Relaxed structures from a DFT study of interstitial H at the intrinsic stacking fault on (111) in GaP (F-43m)

They can include metastable forms, forms that only their symmetry keeps from distorting, and reference structures, such as a clean host or a free molecule. Many lattices were held, and may come from another functional. Learned potentials proposed many of the starting structures, and made any amorphous part.

A periodic cell with the fault and a point defect at one site (96 Ga, 1 H and 96 P atoms, charge +1), relaxed in r2SCAN:
193
Lattice="11.5961 -6.695 0 0 13.3901 0 0 0 25.2799" pbc="T T T"
P 5.801 -3.349 2.345
P 9.666 -3.348 2.35
P 0.002 0 2.349
P 3.867 -0.001 2.348
P 7.734 0 2.343
P 1.934 3.347 2.348
P 5.8 3.345 2.348
P 9.67 3.349 2.344
P 0.002 6.696 2.35
P 3.867 6.69 2.343
P 7.732 6.694 2.349
P 1.936 10.043 2.347
Ga 7.733 -4.464 3.131
Ga 1.935 -1.116 3.131
Ga 5.802 -1.117 3.125
Ga 9.666 -1.116 3.13
Ga 0.004 2.23 3.134
Ga 3.866 2.231 3.131
Ga 7.738 2.232 3.122
Ga 1.935 5.578 3.131
Ga 5.8 5.576 3.131
Ga 9.666 5.579 3.132
Ga 0.004 8.928 3.131
Ga 3.869 8.921 3.121
P 7.733 -4.464 5.5
P 1.938 -1.119 5.503
P 5.805 -1.118 5.494
P 9.667 -1.116 5.499
P 0.007 2.228 5.507
P 3.871 2.231 5.503
P 7.745 2.235 5.489
P 1.935 5.577 5.502
P 5.801 5.573 5.501
P 9.668 5.579 5.502
P 0.008 8.929 5.502
P 3.871 8.914 5.488
Ga 9.665 -5.579 6.282
Ga 7.736 -2.233 6.281
Ga 1.942 1.112 6.287
Ga 5.816 1.119 6.259
Ga 9.672 1.116 6.28
Ga 0.002 4.462 6.281
Ga 3.867 4.462 6.285
Ga 7.736 4.461 6.282
Ga 1.938 7.809 6.282
Ga 5.803 7.804 6.279
Ga 3.874 11.143 6.258
Ga 0.003 11.159 6.286
P 5.832 1.123 8.626
P 9.677 1.118 8.65
P 5.803 7.798 8.649
P 3.877 11.124 8.625
P 9.663 -5.576 8.653
P 7.736 -2.234 8.653
P 11.594 -2.234 8.653
P 1.951 1.107 8.673
P 3.867 4.461 8.66
P 7.737 4.457 8.653
P 1.941 7.809 8.653
P 0.003 11.159 8.661
Ga 3.913 -0.028 9.34
Ga 9.664 -3.347 9.449
Ga -0.001 0.006 9.427
Ga 7.752 -0.002 9.438
Ga 1.929 3.346 9.426
Ga 5.802 3.347 9.442
Ga 0.01 6.696 9.441
Ga 7.734 6.687 9.441
Ga 1.936 10.04 9.441
Ga 5.812 10.025 9.437
Ga 9.668 3.346 9.451
Ga 3.87 6.693 9.451
P 4.16 -0.175 11.718
P 9.664 -3.346 11.832
P 7.778 -0.006 11.822
P 1.916 3.421 11.82
P 5.796 3.351 11.826
P 9.669 3.355 11.832
P 0.006 6.723 11.822
P 3.863 6.688 11.832
P 7.713 6.673 11.822
P 11.525 6.675 11.821
P 1.932 10.043 11.825
P 5.835 9.997 11.821
H 2.971 0.459 12.159
Ga 7.736 -2.234 12.638
Ga 11.559 -2.175 12.642
Ga 9.684 1.131 12.638
Ga 7.736 4.457 12.639
Ga 1.939 7.811 12.639
Ga 5.798 7.781 12.639
Ga 9.596 7.817 12.642
Ga 3.901 11.042 12.647
Ga 5.904 1.148 12.651
Ga 3.881 4.471 12.665
Ga 0.004 11.142 12.664
Ga 1.447 1.4 12.826
P 7.724 -2.229 15.01
P 11.581 -2.217 15.016
P 5.803 1.125 15.01
P 9.658 1.122 15.011
P 3.861 4.466 15.028
P 7.726 4.466 15.012
P 11.591 4.464 15.028
P 1.927 7.813 15.011
P 5.789 7.811 15.011
P 9.643 7.815 15.016
P 3.861 11.148 15.007
P 1.892 1.139 15.082
Ga 9.653 -3.342 15.813
Ga 3.881 -0.01 15.779
Ga 7.734 -0.001 15.811
Ga 11.588 0.014 15.814
Ga 9.652 3.348 15.814
Ga 1.918 3.392 15.844
Ga 5.798 3.356 15.817
Ga 3.858 6.704 15.814
Ga 7.714 6.694 15.815
Ga 11.551 6.685 15.843
Ga 1.926 10.038 15.816
Ga 5.8 10.04 15.811
P 3.853 0.006 18.145
P 9.656 -3.345 18.171
P 7.725 0.002 18.169
P 11.589 0.005 18.173
P 5.795 3.349 18.173
P 9.657 3.35 18.173
P 1.923 3.359 18.192
P 3.859 6.697 18.173
P 7.722 6.696 18.173
P 11.58 6.696 18.192
P 1.929 10.043 18.173
P 5.793 10.043 18.169
Ga 5.79 -1.112 18.95
Ga 11.584 -4.458 18.97
Ga 9.658 -1.114 18.962
Ga 3.862 2.234 18.956
Ga 7.727 2.232 18.964
Ga 11.59 2.235 18.963
Ga 1.926 5.592 18.973
Ga 5.791 5.581 18.964
Ga 9.648 5.577 18.973
Ga 3.862 8.927 18.964
Ga 7.725 8.928 18.962
Ga 1.928 12.274 18.957
P 11.592 -4.462 21.329
P 1.932 -1.114 21.319
P 5.792 -1.113 21.314
P 9.66 -1.114 21.323
P 3.862 2.23 21.318
P 7.728 2.232 21.325
P 11.594 2.234 21.324
P 1.928 5.583 21.331
P 5.794 5.578 21.325
P 9.657 5.579 21.331
P 3.863 8.927 21.325
P 7.727 8.927 21.323
Ga 3.863 -2.231 22.109
Ga 7.726 -2.23 22.106
Ga 11.592 -2.23 22.115
Ga 1.931 1.116 22.11
Ga 5.795 1.115 22.109
Ga 9.661 1.117 22.111
Ga 3.862 4.462 22.109
Ga 7.726 4.462 22.115
Ga 1.931 7.815 22.115
Ga 5.796 7.81 22.112
Ga 9.658 7.812 22.115
Ga -0.001 11.16 22.109
P 9.662 -5.579 24.478
P 3.865 -2.231 24.474
P 7.729 -2.231 24.471
P 11.595 -2.231 24.478
P 1.932 1.116 24.475
P 5.797 1.115 24.473
P 9.664 1.117 24.475
P 3.864 4.46 24.473
P 7.729 4.462 24.478
P 1.933 7.812 24.478
P 5.798 7.81 24.475
P 0.001 11.161 24.473
Ga 5.798 -3.348 25.258
Ga 9.662 -3.347 25.262
Ga 0 0.001 25.261
Ga 3.865 0 25.26
Ga 7.731 0 25.257
Ga 1.932 3.347 25.261
Ga 5.797 3.346 25.261
Ga 9.666 3.349 25.258
Ga 0 6.696 25.263
Ga 3.865 6.692 25.257
Ga 7.73 6.694 25.262
Ga 1.933 10.044 25.26

A periodic cell with the fault and a point defect at one site (96 Ga, 1 H and 96 P atoms, charge +1), relaxed in r2SCAN:
193
Lattice="11.5961 -6.695 0 0 13.3901 0 0 0 25.2799" pbc="T T T"
P 5.792 -3.343 2.338
P 9.662 -3.345 2.341
P 0 0.001 2.342
P 3.867 0.001 2.341
P 7.73 0.001 2.345
P 1.934 3.35 2.341
P 9.663 3.346 2.341
P 5.804 3.352 2.338
P 0 6.688 2.338
P 3.865 6.695 2.345
P 7.729 6.696 2.341
P 1.934 10.041 2.34
Ga 7.724 -4.458 3.109
Ga 1.935 -1.117 3.116
Ga 5.799 -1.114 3.128
Ga 9.662 -1.115 3.127
Ga 0 2.235 3.116
Ga 3.872 2.237 3.109
Ga 7.732 2.232 3.127
Ga 1.934 5.58 3.127
Ga 5.798 5.581 3.127
Ga 9.661 5.579 3.116
Ga 0 8.919 3.109
Ga 3.865 8.926 3.127
P 7.709 -4.449 5.478
P 1.938 -1.117 5.488
P 5.799 -1.113 5.499
P 9.662 -1.114 5.499
P 0.001 2.239 5.488
P 3.888 2.246 5.477
P 7.733 2.232 5.499
P 1.934 5.58 5.499
P 5.798 5.582 5.499
P 9.659 5.578 5.488
P 0.001 8.903 5.477
P 3.865 8.927 5.499
Ga 9.638 -5.562 6.221
Ga 1.96 1.133 6.22
Ga 0.001 11.13 6.22
Ga 3.871 -2.233 6.28
Ga 7.731 -2.225 6.287
Ga 5.803 1.115 6.286
Ga 9.66 1.116 6.287
Ga 0 4.471 6.28
Ga 3.866 4.47 6.286
Ga 7.727 4.462 6.28
Ga 1.937 7.81 6.287
Ga 5.795 7.81 6.287
P 9.61 -5.546 8.609
P 1.99 1.151 8.609
P 0.001 11.1 8.608
P 3.877 -2.237 8.651
P 7.732 -2.23 8.657
P 5.799 1.117 8.656
P 9.664 1.119 8.657
P 0 4.478 8.651
P 3.866 4.465 8.656
P 7.721 4.458 8.652
P 1.933 7.814 8.657
P 5.8 7.812 8.657
Ga 0.004 0.007 8.864
Ga 5.807 -3.351 9.463
Ga 9.674 -3.318 9.458
Ga 3.886 -0.021 9.456
Ga 7.732 0.002 9.456
Ga 5.79 3.344 9.463
Ga 9.637 3.345 9.458
Ga 1.924 3.379 9.456
Ga 0.001 6.707 9.462
Ga 3.866 6.697 9.456
Ga 7.714 6.674 9.458
Ga 1.961 10.04 9.458
H 11.555 6.642 10.761
P 5.797 -3.348 11.837
P 9.663 -3.341 11.834
P 3.871 -0.005 11.832
P 7.73 0.001 11.831
P 5.798 3.348 11.837
P 9.658 3.346 11.835
P 1.931 3.356 11.832
P -0.001 6.694 11.837
P 3.865 6.696 11.831
P 7.726 6.69 11.835
P 1.937 10.041 11.835
P 11.592 6.69 12.179
Ga 3.867 -2.234 12.648
Ga 7.725 -2.226 12.638
Ga 11.595 -2.228 12.648
Ga 5.804 1.117 12.637
Ga 9.66 1.11 12.638
Ga 3.869 4.469 12.637
Ga 7.727 4.461 12.649
Ga 1.934 7.805 12.638
Ga 5.791 7.812 12.638
Ga 9.583 -5.534 12.702
Ga 2.009 1.16 12.691
Ga 11.595 4.37 12.709
P 7.729 -2.232 15.01
P 11.594 -2.233 15.018
P 1.945 1.122 15.049
P 5.798 1.115 15.01
P 9.66 1.113 15.011
P 3.865 4.463 15.01
P 7.73 4.462 15.019
P 1.932 7.808 15.011
P 5.795 7.809 15.011
P 3.864 11.157 15.018
P 11.595 4.441 15.063
P 9.645 7.819 15.058
Ga 9.658 -3.333 15.825
Ga 3.877 -0.005 15.822
Ga 7.729 -0.001 15.806
Ga 11.595 0.001 15.806
Ga 5.794 3.345 15.807
Ga 9.649 3.334 15.827
Ga 1.934 3.36 15.822
Ga 3.864 6.693 15.806
Ga 7.714 6.689 15.826
Ga 11.594 6.693 15.82
Ga 1.945 10.029 15.827
Ga 5.799 10.04 15.807
P 9.661 -3.344 18.18
P 3.868 -0.003 18.178
P 7.729 -0.002 18.167
P 11.594 -0.001 18.168
P 5.796 3.345 18.168
P 9.657 3.342 18.182
P 1.932 3.351 18.178
P 3.864 6.693 18.167
P 7.724 6.691 18.181
P 11.595 6.694 18.176
P 1.936 10.037 18.182
P 5.797 10.04 18.168
Ga 11.595 -4.461 18.96
Ga 5.801 -1.12 18.96
Ga 9.661 -1.112 18.962
Ga 3.865 2.231 18.96
Ga 7.724 2.227 18.962
Ga 11.595 2.228 18.961
Ga 1.931 5.582 18.96
Ga 5.792 5.575 18.962
Ga 9.66 5.576 18.961
Ga 3.869 8.921 18.962
Ga 7.728 8.926 18.961
Ga 1.934 12.271 18.96
P 5.798 -1.118 21.322
P 9.662 -1.114 21.323
P -0.001 2.231 21.322
P 3.864 2.231 21.323
P 7.727 2.229 21.324
P 11.595 2.23 21.324
P 1.932 5.58 21.322
P 5.795 5.577 21.324
P 9.663 5.578 21.323
P 3.867 8.924 21.324
P 7.729 8.926 21.324
P 1.932 12.273 21.322
Ga 9.662 -5.58 22.107
Ga 7.731 -2.232 22.108
Ga 11.595 -2.232 22.104
Ga 1.932 1.115 22.107
Ga 5.796 1.113 22.108
Ga 9.661 1.116 22.108
Ga 3.863 4.462 22.108
Ga 7.73 4.462 22.105
Ga 1.933 7.81 22.108
Ga 5.798 7.808 22.109
Ga -0.001 11.156 22.106
Ga 3.864 11.157 22.105
P 9.663 -5.579 24.472
P 3.864 -2.231 24.469
P 7.729 -2.231 24.473
P 1.932 1.116 24.472
P 5.797 1.116 24.473
P 9.662 1.115 24.473
P -0.001 4.462 24.468
P 3.865 4.463 24.473
P 7.732 4.464 24.469
P 1.933 7.81 24.472
P 5.797 7.81 24.473
P 0 11.158 24.472
Ga 5.795 -3.346 25.251
Ga 9.663 -3.347 25.253
Ga 0 0 25.252
Ga 3.865 -0.001 25.253
Ga 7.73 0 25.257
Ga 1.932 3.348 25.253
Ga 5.8 3.349 25.251
Ga 9.663 3.347 25.253
Ga -0.001 6.692 25.251
Ga 3.865 6.695 25.256
Ga 7.73 6.695 25.253
Ga 1.933 10.041 25.253

A periodic cell with the fault and a point defect at one site (96 Ga, 1 H and 96 P atoms, charge +1), relaxed in r2SCAN:
193
Lattice="11.5961 -6.695 0 0 13.3901 0 0 0 25.2799" pbc="T T T"
P 5.798 -3.346 2.351
P 9.665 -3.348 2.352
P 0.001 0 2.352
P 3.866 0.001 2.352
P 7.731 0.001 2.352
P 1.934 3.348 2.351
P 5.8 3.349 2.352
P 9.665 3.348 2.351
P 0.001 6.694 2.351
P 3.866 6.695 2.352
P 7.732 6.696 2.351
P 1.933 10.044 2.353
Ga 7.73 -4.462 3.136
Ga 1.934 -1.115 3.137
Ga 5.799 -1.115 3.138
Ga 9.663 -1.115 3.136
Ga 0.001 2.232 3.137
Ga 3.866 2.233 3.137
Ga 7.732 2.232 3.137
Ga 1.934 5.579 3.137
Ga 5.799 5.58 3.137
Ga 9.664 5.579 3.137
Ga 0.001 8.926 3.136
Ga 3.866 8.927 3.136
P 11.594 -4.464 5.504
P 5.796 -1.115 5.505
P 9.66 -1.116 5.503
P 3.864 2.232 5.505
P 7.729 2.232 5.504
P 11.594 2.228 5.502
P 1.931 5.578 5.504
P 5.796 5.579 5.504
P 9.66 5.578 5.504
P 3.862 8.925 5.503
P 7.726 8.928 5.503
P 1.931 12.274 5.504
Ga 7.728 -2.231 6.288
Ga 11.592 -2.231 6.284
Ga 1.931 1.116 6.286
Ga 5.797 1.116 6.287
Ga 9.66 1.115 6.288
Ga 3.864 4.464 6.287
Ga 7.727 4.462 6.288
Ga 11.593 4.459 6.282
Ga 1.931 7.81 6.288
Ga 5.794 7.81 6.288
Ga 9.658 7.812 6.282
Ga 3.863 11.156 6.284
P 11.589 4.454 8.65
P 9.65 7.813 8.65
P 7.725 -2.232 8.657
P 11.587 -2.23 8.652
P 1.929 1.116 8.657
P 5.795 1.116 8.656
P 9.657 1.113 8.657
P 3.862 4.464 8.656
P 7.721 4.46 8.658
P 1.928 7.809 8.657
P 5.79 7.81 8.657
P 3.861 11.153 8.652
Ga 9.657 -3.347 9.442
Ga 3.866 -0.008 9.434
Ga 7.725 -0.001 9.447
Ga 11.591 0 9.445
Ga 9.653 3.344 9.441
Ga 1.924 3.356 9.434
Ga 3.859 6.694 9.448
Ga 7.72 6.692 9.441
Ga 11.582 6.689 9.412
Ga 1.928 10.04 9.442
Ga 5.794 10.041 9.445
Ga 5.788 3.344 9.453
P 9.653 -3.347 11.827
P 3.859 -0.012 11.817
P 7.718 -0.005 11.831
P 11.587 -0.002 11.828
P 5.782 3.341 11.839
P 9.643 3.336 11.824
P 1.916 3.351 11.817
P 3.852 6.69 11.831
P 7.708 6.687 11.824
P 11.544 6.667 11.798
P 1.926 10.037 11.827
P 5.79 10.039 11.828
Ga 1.878 1.086 12.488
Ga 7.72 -2.234 12.625
Ga 11.584 -2.231 12.619
Ga 5.789 1.108 12.635
Ga 9.653 1.108 12.62
Ga 11.577 4.445 12.59
Ga 3.852 4.462 12.635
Ga 7.716 4.457 12.623
Ga 1.923 7.806 12.625
Ga 5.784 7.809 12.621
Ga 9.636 7.808 12.59
Ga 3.858 11.151 12.619
H 3.306 1.907 14.299
P 2.186 1.263 14.887
P 9.641 -5.547 14.981
P 7.738 -2.224 15.005
P 11.581 -2.209 15.002
P 5.836 1.101 15.023
P 9.683 1.119 15
P 3.87 4.505 15.023
P 7.724 4.461 15.004
P 1.941 7.815 15.006
P 5.809 7.829 15
P 0.015 11.124 14.981
P 3.876 11.136 15.001
Ga 5.817 -3.344 15.811
Ga 9.665 -3.317 15.822
Ga 7.766 0.002 15.811
Ga 5.79 3.344 15.811
Ga 9.64 3.332 15.808
Ga 0.012 6.712 15.811
Ga 3.884 6.726 15.81
Ga 7.705 6.685 15.808
Ga 1.959 10.03 15.822
Ga 3.95 -0.066 15.851
Ga 1.917 3.456 15.851
Ga 11.275 6.511 15.918
P 5.803 -3.344 18.172
P 9.658 -3.339 18.176
P 0.023 0.013 18.195
P 3.878 -0.003 18.193
P 7.741 0.003 18.172
P 9.669 3.349 18.168
P 1.936 3.36 18.193
P 5.803 3.351 18.171
P 0.005 6.697 18.172
P 3.874 6.703 18.172
P 7.735 6.699 18.168
P 1.937 10.033 18.176
Ga 7.729 -4.461 18.969
Ga 11.59 -4.428 18.971
Ga 5.818 -1.119 18.975
Ga 9.669 -1.106 18.972
Ga 3.876 2.238 18.968
Ga 7.733 2.232 18.966
Ga 1.94 5.598 18.975
Ga 5.8 5.581 18.966
Ga 9.649 5.571 18.975
Ga 0.001 8.924 18.969
Ga 3.877 8.927 18.972
Ga 1.96 12.251 18.971
P 7.733 -4.462 21.328
P 1.935 -1.114 21.328
P 5.806 -1.114 21.333
P 9.669 -1.114 21.331
P 0.003 2.232 21.328
P 3.87 2.234 21.327
P 7.736 2.233 21.326
P 1.938 5.585 21.332
P 5.803 5.582 21.326
P 9.67 5.582 21.331
P 0.003 8.927 21.328
P 3.87 8.93 21.331
Ga 9.665 -5.574 22.119
Ga 3.871 -2.229 22.119
Ga 7.737 -2.23 22.122
Ga 1.939 1.119 22.117
Ga 5.803 1.118 22.118
Ga 9.666 1.117 22.12
Ga 0.005 4.467 22.119
Ga 3.87 4.466 22.118
Ga 7.732 4.464 22.116
Ga 1.937 7.815 22.122
Ga 5.801 7.812 22.12
Ga 0.006 11.156 22.119
P 9.667 -5.578 24.48
P 3.868 -2.229 24.48
P 7.735 -2.231 24.482
P 1.936 1.117 24.478
P 5.802 1.118 24.479
P 9.667 1.117 24.481
P 0.004 4.464 24.48
P 3.87 4.465 24.479
P 7.736 4.465 24.478
P 1.936 7.814 24.482
P 5.801 7.812 24.481
P 0.003 11.16 24.48
Ga 5.801 -3.345 25.268
Ga 9.668 -3.347 25.269
Ga 0.003 0.002 25.268
Ga 3.869 0.003 25.267
Ga 7.734 0.001 25.268
Ga 1.937 3.349 25.267
Ga 5.802 3.35 25.267
Ga 9.667 3.348 25.267
Ga 0.004 6.696 25.267
Ga 3.869 6.696 25.268
Ga 7.734 6.697 25.267
Ga 1.937 10.045 25.269

A periodic cell with the fault and a point defect at one site (96 Ga, 1 H and 96 P atoms, charge +1), relaxed in r2SCAN:
193
Lattice="11.5961 -6.695 0 0 13.3901 0 0 0 25.2799" pbc="T T T"
P 5.799 -3.346 2.351
P 9.664 -3.348 2.352
P 0.001 0.001 2.351
P 3.866 0.001 2.351
P 7.732 0 2.351
P 1.934 3.347 2.35
P 5.799 3.348 2.352
P 9.665 3.349 2.35
P 0.001 6.694 2.351
P 3.866 6.694 2.352
P 7.731 6.695 2.351
P 1.934 10.045 2.354
Ga 7.731 -4.463 3.136
Ga 1.934 -1.114 3.138
Ga 5.8 -1.115 3.137
Ga 9.665 -1.117 3.138
Ga 0.001 2.232 3.137
Ga 3.866 2.232 3.137
Ga 7.733 2.232 3.136
Ga 1.934 5.578 3.137
Ga 5.799 5.579 3.138
Ga 9.664 5.58 3.137
Ga 0.001 8.926 3.134
Ga 3.867 8.926 3.135
P 5.8 -1.118 5.504
P 9.666 -1.12 5.505
P 0.001 2.229 5.504
P 3.867 2.229 5.504
P 7.734 2.23 5.502
P 1.934 5.575 5.505
P 5.798 5.575 5.505
P 9.664 5.577 5.503
P 0.001 8.921 5.5
P 3.867 8.921 5.501
P 7.73 8.925 5.502
P 1.934 12.272 5.504
Ga 7.733 -2.235 6.287
Ga 1.934 1.113 6.287
Ga 5.802 1.114 6.283
Ga 9.665 1.111 6.286
Ga 0.002 4.459 6.289
Ga 3.866 4.459 6.29
Ga 7.732 4.46 6.287
Ga 1.934 7.807 6.285
Ga 5.799 7.806 6.287
Ga 9.662 7.81 6.283
Ga 0.001 11.151 6.28
Ga 3.867 11.152 6.281
P 11.595 4.448 8.647
P 3.868 11.144 8.647
P 7.733 -2.239 8.656
P 1.933 1.104 8.657
P 5.803 1.113 8.651
P 9.663 1.107 8.655
P 0.003 4.456 8.661
P 3.863 4.456 8.661
P 7.73 4.457 8.656
P 1.933 7.805 8.654
P 5.799 7.803 8.655
P 9.658 7.808 8.651
Ga 9.665 -3.353 9.446
Ga 3.876 -0.016 9.42
Ga 7.731 -0.008 9.443
Ga 1.933 3.335 9.447
Ga 5.797 3.343 9.446
Ga 9.661 3.338 9.44
Ga 0.001 6.691 9.442
Ga 3.865 6.691 9.442
Ga 7.731 6.687 9.443
Ga 11.586 6.679 9.42
Ga 1.933 10.036 9.441
Ga 5.802 10.033 9.442
P 9.665 -3.352 11.833
P 3.887 -0.028 11.798
P 7.728 -0.009 11.826
P 1.932 3.325 11.845
P 5.796 3.343 11.832
P 9.656 3.333 11.821
P 0.002 6.693 11.825
P 3.861 6.693 11.825
P 7.731 6.686 11.826
P 11.57 6.666 11.797
P 1.932 10.036 11.825
P 5.803 10.029 11.823
Ga 1.93 1.058 12.512
Ga 7.728 -2.238 12.623
Ga 5.798 1.11 12.616
Ga 9.657 1.106 12.616
Ga 11.586 4.441 12.613
Ga 0.004 4.464 12.603
Ga 3.86 4.464 12.601
Ga 7.731 4.457 12.622
Ga 1.932 7.809 12.621
Ga 5.801 7.801 12.617
Ga 9.661 7.805 12.616
Ga 3.872 11.139 12.614
P 1.925 0.777 14.889
P 7.736 -2.235 15.003
P 11.544 -2.181 14.997
P 5.8 1.115 14.999
P 9.636 1.119 14.997
P 11.574 4.409 14.996
P 3.921 4.513 14.994
P 7.725 4.463 15.003
P 1.932 7.811 15.003
P 5.82 7.819 14.997
P 9.662 7.808 14.998
P 3.88 11.119 14.998
H 1.852 2.122 15.326
Ga 5.816 -3.357 15.807
Ga 9.647 -3.362 15.825
Ga 3.941 -0.069 15.826
Ga 7.728 -0.01 15.806
Ga 11.57 0.06 15.812
Ga 5.817 3.334 15.825
Ga 9.638 3.331 15.807
Ga 11.514 6.605 15.82
Ga 7.731 6.689 15.805
Ga 3.891 6.754 15.811
Ga 1.932 10.036 15.807
Ga 1.938 3.901 15.996
P 11.594 -6.695 18.171
P 5.797 -3.341 18.169
P 9.649 -3.337 18.176
P 3.863 0.003 18.175
P 7.726 0.006 18.168
P 11.589 0.014 18.175
P 1.932 3.376 18.24
P 5.808 3.358 18.176
P 9.66 3.353 18.169
P 3.868 6.709 18.174
P 7.731 6.701 18.167
P 1.931 10.046 18.168
Ga 11.564 -4.462 18.961
Ga 5.802 -1.112 18.97
Ga 9.657 -1.103 18.968
Ga 3.895 2.234 18.965
Ga 7.738 2.233 18.97
Ga 11.593 2.246 18.968
Ga 1.93 5.636 19.011
Ga 5.801 5.592 18.967
Ga 9.655 5.582 18.969
Ga 3.865 8.941 18.969
Ga 7.72 8.928 18.969
Ga 1.93 12.272 18.965
P 7.728 -4.459 21.328
P 1.931 -1.112 21.324
P 5.797 -1.111 21.329
P 9.661 -1.11 21.327
P -0.001 2.235 21.321
P 3.863 2.236 21.324
P 7.73 2.236 21.329
P 11.594 2.24 21.329
P 5.798 5.586 21.327
P 9.662 5.584 21.328
P 3.865 8.935 21.329
P 1.931 5.596 21.356
Ga 9.66 -5.575 22.117
Ga 3.864 -2.225 22.119
Ga 7.729 -2.227 22.118
Ga 11.589 -2.228 22.118
Ga 1.931 1.118 22.114
Ga 5.798 1.12 22.118
Ga 9.663 1.122 22.12
Ga 3.869 4.469 22.119
Ga 7.73 4.468 22.118
Ga 11.594 4.47 22.119
Ga 1.932 7.831 22.13
Ga 5.796 7.816 22.12
P 9.663 -5.575 24.478
P 3.864 -2.226 24.48
P 7.73 -2.227 24.48
P 11.594 -2.229 24.479
P 1.932 1.12 24.476
P 5.797 1.12 24.479
P 9.663 1.12 24.48
P 3.866 4.467 24.48
P 7.73 4.467 24.479
P 1.932 7.819 24.488
P 5.797 7.815 24.48
P 0 11.164 24.48
Ga 5.797 -3.343 25.267
Ga 9.662 -3.344 25.268
Ga 0 0.005 25.267
Ga 3.865 0.005 25.267
Ga 7.731 0.004 25.267
Ga 1.932 3.351 25.266
Ga 5.799 3.351 25.269
Ga 9.663 3.352 25.267
Ga -0.001 6.698 25.268
Ga 3.866 6.699 25.268
Ga 7.731 6.699 25.267
Ga 1.932 10.051 25.272
